Relaxed surfaces of Ag2Ba3O5 (Pbca)

Miller indices refer to the conventional cell with roughly a = 5.7 Å, b = 11.4 Å, c = 21.6 Å. A slab's termination, or an adsorbate's site, needn't be the most stable one. Unless it was free, the lattice is the bulk crystal's, which may come from another functional.

A (010) slab (16 Ag, 24 Ba and 40 O atoms), relaxed in r2SCAN:
80
Lattice="5.7477 0 0 0 21.5895 0 0 0 26.9422" pbc="T T F"
O 0.516 2.06 8.175
O 3.389 8.735 8.175
Ba 1.531 4.065 9.138
Ba 4.404 6.729 9.138
Ba 1.665 0.104 9.192
Ag 4.577 2.06 9.212
Ag 1.703 8.735 9.212
Ba 4.539 10.691 9.192
Ag 1.817 12.884 9.236
Ag 4.691 19.5 9.236
O 4.502 4.086 9.287
O 1.628 6.709 9.287
Ba 4.559 14.897 9.31
Ba 1.685 17.487 9.31
O 1.705 10.811 9.422
O 1.899 14.975 9.356
O 4.772 17.409 9.356
O 4.579 21.574 9.422
O 2.92 2.065 10.383
O 0.046 8.73 10.383
O 5.643 12.918 10.684
O 2.77 19.467 10.684
Ag 1.038 2.084 11.943
Ag 3.911 8.711 11.943
O 4.073 10.842 11.923
O 1.2 21.542 11.923
Ba 3.943 3.987 11.988
O 0.911 4.198 12.012
O 3.785 6.597 12.012
Ba 1.069 6.807 11.988
Ag 4.089 12.886 11.964
O 4.161 14.946 11.997
O 1.287 17.438 11.997
Ag 1.215 19.498 11.964
Ba 4 0.014 12.051
Ba 1.127 10.781 12.051
Ba 1.288 14.778 12.138
Ba 4.162 17.606 12.138
O 2.628 12.857 13.313
O 5.502 19.528 13.313
O 2.628 2.062 13.629
O 5.502 8.733 13.629
Ba 1.288 3.984 14.804
Ba 4.162 6.811 14.804
O 4.161 4.151 14.945
O 1.287 6.643 14.945
Ba 4 10.809 14.892
O 0.911 14.993 14.931
O 3.785 17.392 14.931
Ba 1.127 21.575 14.892
O 4.073 0.047 15.019
Ag 4.089 2.091 14.978
Ag 1.215 8.703 14.978
O 1.2 10.748 15.019
Ag 1.038 12.878 14.999
Ba 3.943 14.782 14.954
Ba 1.069 17.602 14.954
Ag 3.911 19.506 14.999
O 5.643 2.123 16.259
O 2.77 8.672 16.259
O 2.92 12.86 16.559
O 0.046 19.525 16.559
O 1.705 0.016 17.52
O 4.579 10.779 17.52
Ba 4.559 4.103 17.632
O 1.899 4.181 17.586
O 4.772 6.614 17.586
Ba 1.685 6.692 17.632
Ag 1.817 2.089 17.706
Ag 4.691 8.706 17.706
Ag 4.577 12.855 17.73
O 4.502 14.88 17.655
O 1.628 17.504 17.655
Ag 1.703 19.529 17.73
Ba 1.665 10.899 17.75
Ba 1.531 14.86 17.805
Ba 4.404 17.524 17.805
Ba 4.539 21.486 17.75
O 0.516 12.855 18.768
O 3.389 19.53 18.768

A (010) slab (16 Ag, 24 Ba and 40 O atoms), relaxed in r2SCAN:
80
Lattice="5.7477 0 0 0 21.5895 0 0 0 26.859" pbc="T T F"
O 0.154 12.808 8.17
O 3.028 19.577 8.17
Ag 1.001 2.095 9.055
Ag 3.875 8.7 9.055
Ag 4.169 12.856 9.144
Ba 1.234 14.822 9.128
Ba 4.108 17.562 9.128
Ag 1.295 19.528 9.144
Ba 3.925 4.102 9.17
O 0.828 4.183 9.191
O 3.702 6.612 9.191
Ba 1.051 6.693 9.17
Ba 1.189 10.879 9.231
Ba 4.063 21.506 9.231
O 1.127 0.021 9.282
O 4.001 10.774 9.282
O 4.24 14.888 9.311
O 1.366 17.496 9.311
O 2.574 12.902 10.361
O 5.448 19.482 10.361
O 2.735 2.186 10.573
O 5.609 8.609 10.573
O 4.295 4.16 11.835
O 1.421 6.634 11.835
Ag 4.171 2.111 11.95
Ag 1.297 8.684 11.95
O 3.978 0.064 11.999
Ba 1.361 3.991 12.006
Ba 4.235 6.804 12.006
O 1.104 10.731 11.999
Ba 4.025 10.836 11.982
Ba 3.889 14.796 11.972
Ba 1.015 17.588 11.972
Ba 1.152 21.548 11.982
Ag 1.017 12.877 12.089
O 0.844 14.989 12.102
O 3.718 17.395 12.102
Ag 3.891 19.507 12.089
O 5.721 2.03 13.237
O 2.848 8.764 13.237
O 2.9 12.825 13.622
O 0.026 19.559 13.622
Ag 1.857 2.082 14.77
O 2.03 4.194 14.757
O 4.904 6.601 14.757
Ag 4.731 8.712 14.77
Ba 4.596 0.042 14.877
Ba 4.732 4.001 14.887
Ba 1.859 6.794 14.887
Ba 1.722 10.753 14.877
O 4.644 10.859 14.86
Ag 4.451 12.905 14.909
Ba 1.512 14.786 14.853
Ba 4.386 17.598 14.853
Ag 1.577 19.479 14.909
O 1.77 21.526 14.86
O 4.326 14.955 15.024
O 1.452 17.429 15.024
O 0.139 12.981 16.286
O 3.013 19.403 16.286
O 0.3 2.107 16.498
O 3.174 8.688 16.498
O 4.381 4.094 17.548
O 1.508 6.701 17.548
Ba 1.684 0.084 17.628
Ba 4.558 10.711 17.628
O 1.747 10.816 17.577
O 4.621 21.568 17.577
Ag 4.453 2.062 17.715
Ba 1.639 4.027 17.731
Ba 4.513 6.768 17.731
Ag 1.579 8.733 17.715
Ba 4.697 14.897 17.689
O 2.046 14.978 17.668
O 4.92 17.407 17.668
Ba 1.823 17.487 17.689
Ag 1.873 12.889 17.804
Ag 4.746 19.495 17.804
O 2.72 2.013 18.689
O 5.594 8.782 18.689

A (001) slab (16 Ag, 24 Ba and 40 O atoms), relaxed in r2SCAN:
80
Lattice="5.7477 0 0 0 11.4493 0 0 0 34.9941" pbc="T T F"
O 4.339 1.533 7.968
O 2.038 4.417 7.965
O 4.283 7.257 7.968
O 0.836 10.142 7.965
Ba 1.531 1.469 8.081
Ba 4.626 4.315 8.082
Ba 1.343 7.194 8.081
Ba 3.995 10.039 8.082
O 0.253 2.711 9.933
O 2.621 8.436 9.933
O 2.898 0.185 10.005
Ag 4.492 1.415 9.99
Ag 1.864 4.392 10.041
O 5.724 5.909 10.005
Ag 4.13 7.14 9.99
Ag 1.01 10.117 10.041
O 4.636 1.355 12.049
O 3.986 7.08 12.049
Ba 1.74 1.452 12.109
Ba 4.602 4.255 12.089
Ba 1.134 7.176 12.109
Ba 4.019 9.98 12.089
O 1.665 4.301 12.153
O 1.209 10.026 12.153
O 0.021 5.531 14.15
O 2.853 11.255 14.15
Ag 4.73 1.331 14.181
O 3.131 3.014 14.193
Ag 1.62 4.308 14.193
Ag 3.891 7.055 14.181
O 5.49 8.739 14.193
Ag 1.253 10.033 14.193
Ba 1.816 1.413 16.105
Ba 4.419 4.256 16.111
Ba 1.058 7.137 16.105
Ba 4.203 9.981 16.111
O 1.521 4.234 16.236
O 1.353 9.959 16.236
O 4.868 1.359 16.296
O 3.754 7.084 16.296
O 1.994 1.359 18.698
O 0.88 7.084 18.698
O 4.395 4.234 18.758
O 4.227 9.959 18.758
Ba 4.69 1.413 18.889
Ba 1.545 4.256 18.883
Ba 3.931 7.137 18.889
Ba 1.329 9.981 18.883
Ag 1.856 1.331 20.813
O 0.257 3.014 20.801
Ag 4.494 4.308 20.801
O 2.895 5.531 20.844
Ag 1.018 7.055 20.813
O 2.616 8.739 20.801
Ag 4.127 10.033 20.801
O 5.727 11.255 20.844
O 4.539 4.301 22.841
O 4.083 10.026 22.841
O 1.762 1.355 22.945
Ba 4.614 1.452 22.885
Ba 1.729 4.255 22.905
O 1.112 7.08 22.945
Ba 4.008 7.176 22.885
Ba 1.145 9.98 22.905
O 0.024 0.185 24.989
Ag 1.618 1.415 25.005
Ag 4.738 4.392 24.953
O 2.85 5.909 24.989
Ag 1.256 7.14 25.005
Ag 3.884 10.117 24.953
O 3.127 2.711 25.061
O 5.495 8.436 25.061
Ba 4.405 1.469 26.914
Ba 1.752 4.315 26.912
Ba 4.217 7.194 26.914
Ba 1.122 10.039 26.912
O 1.465 1.533 27.026
O 4.912 4.417 27.029
O 1.409 7.257 27.026
O 3.71 10.142 27.029

A (021) slab (32 Ag, 48 Ba and 80 O atoms), relaxed in r2SCAN with the first 68 atoms held:
160
Lattice="5.7477 0 0 0 44.6711 0 0 0 28.3679" pbc="T T F"
O 3.138 1.595 11.808
Ba 1.322 19.09 11.806
O 4.229 19.212 11.802
O 5.484 23.931 11.808
Ba 1.551 41.426 11.806
O 4.393 41.548 11.802
Ag 4.115 17.215 12.245
Ag 4.507 39.551 12.245
Ag 4.507 6.059 12.286
Ag 4.115 28.394 12.286
O 4.017 15.231 12.743
O 4.605 37.566 12.743
Ba 1.738 4.012 12.772
O 4.605 4.088 12.837
Ba 1.136 15.197 12.836
Ba 1.136 26.348 12.772
O 4.017 26.423 12.837
Ba 1.738 37.533 12.836
Ag 3.896 13.16 13.237
Ag 4.726 35.496 13.237
Ag 4.726 2.044 13.433
Ag 3.896 24.38 13.433
O 2.901 6.33 13.471
O 2.61 17.564 13.496
O 5.72 28.665 13.471
O 0.264 39.899 13.496
Ba 1.816 0.169 13.843
O 3.754 11.123 13.801
Ba 1.058 11.328 13.811
Ba 1.058 22.505 13.843
O 4.868 33.459 13.801
Ba 1.816 33.664 13.811
O 4.868 -0.004 13.953
O 3.754 22.331 13.953
O 0.88 8.808 14.415
O 1.994 31.143 14.415
Ba 3.932 8.635 14.525
Ba 4.69 30.97 14.525
Ba 3.932 19.811 14.557
O 0.88 20.016 14.567
Ba 4.69 42.147 14.557
O 1.994 42.351 14.567
O 2.847 2.474 14.897
Ag 1.022 6.759 14.934
O 5.484 13.575 14.872
O 0.027 24.809 14.897
Ag 1.852 29.095 14.934
O 3.138 35.911 14.872
Ag 1.022 17.979 15.131
Ag 1.852 40.314 15.131
O 1.143 4.716 15.531
Ba 4.01 15.942 15.532
O 1.731 27.051 15.531
Ba 4.611 38.278 15.532
Ba 4.01 4.791 15.595
O 1.143 15.908 15.625
Ba 4.611 27.127 15.595
O 1.731 38.244 15.625
Ag 1.241 2.745 16.082
Ag 1.241 13.924 16.123
Ag 1.633 25.081 16.082
Ag 1.633 36.259 16.123
O 2.61 7.208 16.56
O 1.355 11.927 16.566
Ba 4.196 12.049 16.561
O 0.264 29.544 16.56
O 1.519 34.263 16.566
Ba 4.425 34.384 16.561
Ag 4.051 0.442 8.137
Ag 4.57 22.778 8.137
O 4.929 20.728 8.438
O 3.693 43.063 8.438
Ba 1.733 20.986 8.481
Ba 1.141 43.322 8.481
Ba 4.6 18.383 9.117
O 1.95 18.543 9.15
Ba 4.022 40.719 9.117
O 0.924 40.878 9.15
O 5.68 1.037 9.382
O 2.941 23.373 9.382
O 3.372 12.209 9.602
Ag 1.828 16.483 9.567
O 5.25 34.545 9.602
Ag 1.045 38.818 9.567
Ba 4.527 14.353 10.112
Ba 4.095 36.689 10.112
O 1.696 3.229 10.172
Ba 4.79 3.508 10.183
O 1.177 25.565 10.172
Ba 3.832 25.843 10.183
O 1.711 14.529 10.277
O 1.163 36.865 10.277
Ag 1.646 1.301 10.508
Ag 1.228 23.636 10.508
Ag 1.684 12.465 10.606
Ag 1.19 34.8 10.606
O 5.661 16.885 10.989
O 1.321 21.593 11.001
O 2.961 39.221 10.989
O 1.553 43.929 11.001
O 0.313 5.717 11.095
Ba 4.38 10.524 11.071
O 2.561 28.053 11.095
Ba 4.242 32.86 11.071
O 1.587 10.515 11.187
Ba 4.178 21.807 11.231
O 1.287 32.85 11.187
Ba 4.443 44.142 11.231
Ba 1.467 7.908 11.724
O 0.038 12.782 11.745
Ba 1.407 30.243 11.724
O 2.836 35.118 11.745
O 4.418 8.027 11.86
O 4.204 30.362 11.86
O 1.33 0.777 16.507
O 1.544 23.112 16.507
Ba 4.281 0.896 16.644
O 2.911 18.357 16.623
Ba 4.341 23.231 16.644
O 5.71 40.692 16.623
Ba 1.304 9.332 17.137
Ba 1.57 31.668 17.137
O 4.461 20.624 17.181
O 4.161 42.96 17.181
O 5.435 3.086 17.273
Ba 1.506 20.615 17.297
O 3.186 25.422 17.273
Ba 1.368 42.95 17.297
O 4.195 9.546 17.367
O 2.787 14.254 17.379
O 4.426 31.882 17.367
O 0.087 36.589 17.379
Ag 4.558 18.674 17.762
Ag 4.063 41.01 17.762
Ag 4.102 7.503 17.86
Ag 4.52 29.839 17.86
O 4.585 16.61 18.09
O 4.037 38.945 18.09
Ba 0.958 5.296 18.185
O 4.051 5.574 18.196
Ba 1.916 27.631 18.185
O 4.57 27.91 18.196
Ba 1.653 16.786 18.256
Ba 1.221 39.121 18.256
Ag 4.702 14.656 18.801
O 0.498 18.93 18.766
Ag 3.919 36.992 18.801
O 2.376 41.265 18.766
O 0.067 7.766 18.986
O 2.806 30.102 18.986
O 4.824 12.596 19.218
O 3.798 34.932 19.218
Ba 1.726 12.756 19.251
Ba 1.148 35.091 19.251
Ba 4.607 10.153 19.887
O 2.055 10.411 19.93
Ba 4.015 32.488 19.887
O 0.819 32.747 19.93
Ag 1.697 8.361 20.23
Ag 1.177 30.697 20.23

A (100) slab (32 Ag, 48 Ba and 80 O atoms), relaxed in r2SCAN:
160
Lattice="11.4493 0 0 0 21.5895 0 0 0 27.8237" pbc="T T F"
O 8.665 8.668 8.249
O 8.509 19.463 8.249
O 0.016 8.877 8.563
O 5.709 19.672 8.563
Ba 10.139 6.78 9.088
Ba 9.859 10.696 9.113
Ba 7.035 17.575 9.088
Ba 7.315 21.491 9.113
Ag 10.145 2.019 9.174
Ag 7.029 12.814 9.174
O 10.251 4.142 9.268
O 6.923 14.937 9.268
Ba 7.195 4.147 9.51
Ag 7.188 8.628 9.502
O 7.094 10.672 9.532
Ba 9.979 14.942 9.51
Ag 9.986 19.422 9.502
O 10.08 21.466 9.532
Ba 1.43 4.119 9.734
O 7.189 6.588 9.683
Ba 4.294 14.914 9.734
O 9.985 17.383 9.683
O 1.514 6.697 9.85
O 4.211 17.492 9.85
Ag 4.363 2.06 9.918
Ag 1.434 8.769 9.876
Ag 1.362 12.854 9.918
Ag 4.291 19.564 9.876
O 4.397 4.094 10.045
O 1.328 14.889 10.045
O 4.052 0.059 10.105
Ba 4.35 10.6 10.092
O 1.673 10.853 10.105
Ba 1.375 21.395 10.092
Ba 4.285 6.738 10.172
Ba 1.439 17.533 10.172
O 8.364 2.152 10.637
O 8.81 12.947 10.637
O 0.303 2.048 10.987
O 5.858 8.659 11.04
O 5.422 12.843 10.987
O 11.316 19.454 11.04
O 2.816 8.651 11.327
O 2.909 19.446 11.327
Ba 10.034 3.995 12.026
O 10.121 6.568 11.981
Ag 10.145 8.693 12.006
Ba 7.14 14.79 12.026
O 7.053 17.363 11.981
Ag 7.029 19.488 12.006
O 7.13 0.025 12.052
O 10.044 10.82 12.052
Ag 7.103 2.074 12.17
Ba 7.253 10.781 12.183
Ag 10.071 12.868 12.17
Ba 9.921 21.575 12.183
O 7.172 4.136 12.255
O 10.002 14.93 12.255
O 1.556 4.139 12.441
Ba 7.252 6.779 12.395
O 4.169 14.934 12.441
Ba 9.922 17.574 12.395
Ag 1.441 2.082 12.638
Ba 1.447 6.817 12.628
Ag 4.283 12.877 12.638
Ba 4.278 17.611 12.628
O 1.343 0.028 12.761
Ba 4.258 0.01 12.815
Ba 1.467 10.805 12.815
O 4.382 10.823 12.761
Ba 4.325 3.96 12.881
Ba 1.399 14.755 12.881
O 4.383 6.541 12.996
Ag 4.43 8.679 12.984
O 1.341 17.336 12.996
Ag 1.295 19.474 12.984
O 8.454 8.72 13.651
O 8.72 19.514 13.651
O 5.936 2.011 13.831
O 11.238 12.806 13.831
O 0.211 8.784 13.993
O 5.514 19.579 13.993
O 2.73 2.075 14.173
O 2.995 12.87 14.173
Ag 10.154 2.116 14.84
O 10.108 4.254 14.827
Ag 7.02 12.91 14.84
O 7.066 15.048 14.827
Ba 10.05 6.834 14.943
Ba 7.124 17.629 14.943
Ba 9.982 10.785 15.009
Ba 7.192 21.58 15.009
O 7.068 10.766 15.063
O 10.106 21.561 15.063
Ba 7.171 3.978 15.196
Ag 7.166 8.712 15.185
Ba 10.003 14.773 15.196
Ag 10.008 19.507 15.185
Ba 1.528 4.015 15.429
O 7.281 6.656 15.382
Ba 4.197 14.81 15.429
O 9.893 17.45 15.382
Ba 1.528 0.014 15.641
O 1.448 6.659 15.568
Ba 4.196 10.809 15.641
O 4.277 17.454 15.568
Ag 1.378 8.721 15.654
Ag 4.347 19.516 15.654
Ag 4.42 2.102 15.817
O 4.396 4.227 15.842
Ba 4.309 6.799 15.797
O 1.406 10.77 15.772
Ag 1.304 12.896 15.817
O 1.329 15.021 15.842
Ba 1.416 17.594 15.797
O 4.319 21.565 15.772
O 8.541 2.144 16.497
O 8.633 12.938 16.497
O 0.133 2.135 16.784
O 6.027 8.747 16.837
O 5.592 12.93 16.784
O 11.147 19.542 16.837
O 2.639 8.643 17.187
O 3.086 19.437 17.187
Ba 10.074 0.194 17.731
Ba 10.01 4.056 17.651
O 9.776 10.736 17.718
Ba 7.1 10.989 17.731
Ba 7.164 14.851 17.651
O 7.398 21.531 17.718
O 10.121 6.701 17.779
O 7.053 17.495 17.779
Ag 7.158 2.025 17.948
Ag 10.088 8.735 17.906
Ag 10.016 12.82 17.948
Ag 7.086 19.53 17.906
O 7.239 4.098 17.974
O 9.935 14.892 17.974
O 1.464 4.207 18.14
Ba 7.155 6.675 18.09
O 4.261 15.001 18.14
Ba 10.019 17.47 18.09
O 1.369 0.123 18.292
Ag 1.463 2.167 18.321
Ba 1.471 6.647 18.313
O 4.355 10.918 18.292
Ag 4.261 12.962 18.321
Ba 4.254 17.442 18.313
O 4.527 6.652 18.556
Ag 4.42 8.776 18.649
O 1.198 17.447 18.556
Ag 1.304 19.571 18.649
Ba 4.134 0.098 18.711
Ba 4.415 4.014 18.735
Ba 1.591 10.893 18.711
Ba 1.31 14.809 18.735
O 5.74 1.917 19.261
O 11.434 12.712 19.261
O 2.941 2.127 19.575
O 2.784 12.922 19.575
